Relaxed crystal structures

BaSrNH (R3m), relaxed in r2SCANh:
{"group": "R3m", "cell": {"a": 3.882, "c": 19.997}, "sites": [["Ba", "3a", 0, 0, 0], ["Sr", "3a", 0, 0, 0.4766], ["N", "3a", 0, 0, 0.7401], ["H", "3a", 0, 0, 0.2252]]}

Ba2BN2H (Cmcm), relaxed in r2SCANh:
{"group": "Cmcm", "cell": {"a": 4.19, "b": 13.931, "c": 7.936}, "sites": [["Ba", "4a", 0, 0, 0], ["Ba", "4c", 0, 0.2744, 0.25], ["B", "4c", 0, 0.6246, 0.25], ["N", "8f", 0, 0.6309, 0.0816], ["H", "4c", 0, 0.885, 0.25]]}

ThNH (F-43m), relaxed in r2SCANh:
{"group": "F-43m", "cell": {"a": 5.591}, "sites": [["Th", "4a", 0, 0, 0], ["N", "4c", 0.25, 0.25, 0.25], ["H", "4d", 0.75, 0.75, 0.75]]}

Ra2BN2H (Cmcm), relaxed in r2SCANh:
{"group": "Cmcm", "cell": {"a": 4.329, "b": 14.416, "c": 8.107}, "sites": [["Ra", "4a", 0, 0, 0], ["Ra", "4c", 0, 0.2734, 0.25], ["B", "4c", 0, 0.6246, 0.25], ["N", "8f", 0, 0.6302, 0.0849], ["H", "4c", 0, 0.8833, 0.25]]}

HfNH (F-43m), relaxed in r2SCANh:
{"group": "F-43m", "cell": {"a": 4.951}, "sites": [["Hf", "4a", 0, 0, 0], ["N", "4c", 0.25, 0.25, 0.25], ["H", "4d", 0.75, 0.75, 0.75]]}

Ac2ThN2H4 (I-4m2), relaxed in r2SCANh:
{"group": "I-4m2", "cell": {"a": 4.109, "c": 17.873}, "sites": [["Th", "2a", 0, 0, 0], ["Ac", "4e", 0, 0, 0.3464], ["N", "4f", 0, 0.5, 0.0724], ["H", "4f", 0, 0.5, 0.5831], ["H", "2c", 0, 0.5, 0.25], ["H", "2d", 0, 0.5, 0.75]]}

ThHfN2H2 (I-42d), relaxed in r2SCANh:
{"group": "I-42d", "cell": {"a": 5.3, "c": 10.422}, "sites": [["Hf", "4a", 0, 0, 0], ["Th", "4b", 0, 0, 0.5], ["N", "8d", 0.2116, 0.25, 0.125], ["H", "8d", 0.7524, 0.25, 0.125]]}

Sr2BN2H (Cmcm), relaxed in r2SCANh:
{"group": "Cmcm", "cell": {"a": 3.911, "b": 12.915, "c": 7.613}, "sites": [["Sr", "4a", 0, 0, 0], ["Sr", "4c", 0, 0.2787, 0.25], ["B", "4c", 0, 0.6245, 0.25], ["N", "8f", 0, 0.6323, 0.0751], ["H", "4c", 0, 0.8915, 0.25]]}

ThNH (Pnma), relaxed in r2SCANh:
{"group": "Pnma", "cell": {"a": 7.946, "b": 3.988, "c": 5.661}, "sites": [["Th", "4c", 0.1274, 0.25, 0.2866], ["N", "4c", 0.3561, 0.25, 0.0133], ["H", "4c", 0.3991, 0.25, 0.5117]]}

ThNH (Pnma), relaxed in r2SCANh:
{"group": "Pnma", "cell": {"a": 6.242, "b": 3.909, "c": 7.059}, "sites": [["Th", "4c", 0.2231, 0.25, 0.0951], ["N", "4c", 0.3477, 0.25, 0.4169], ["H", "4c", 0.971, 0.25, 0.6692]]}
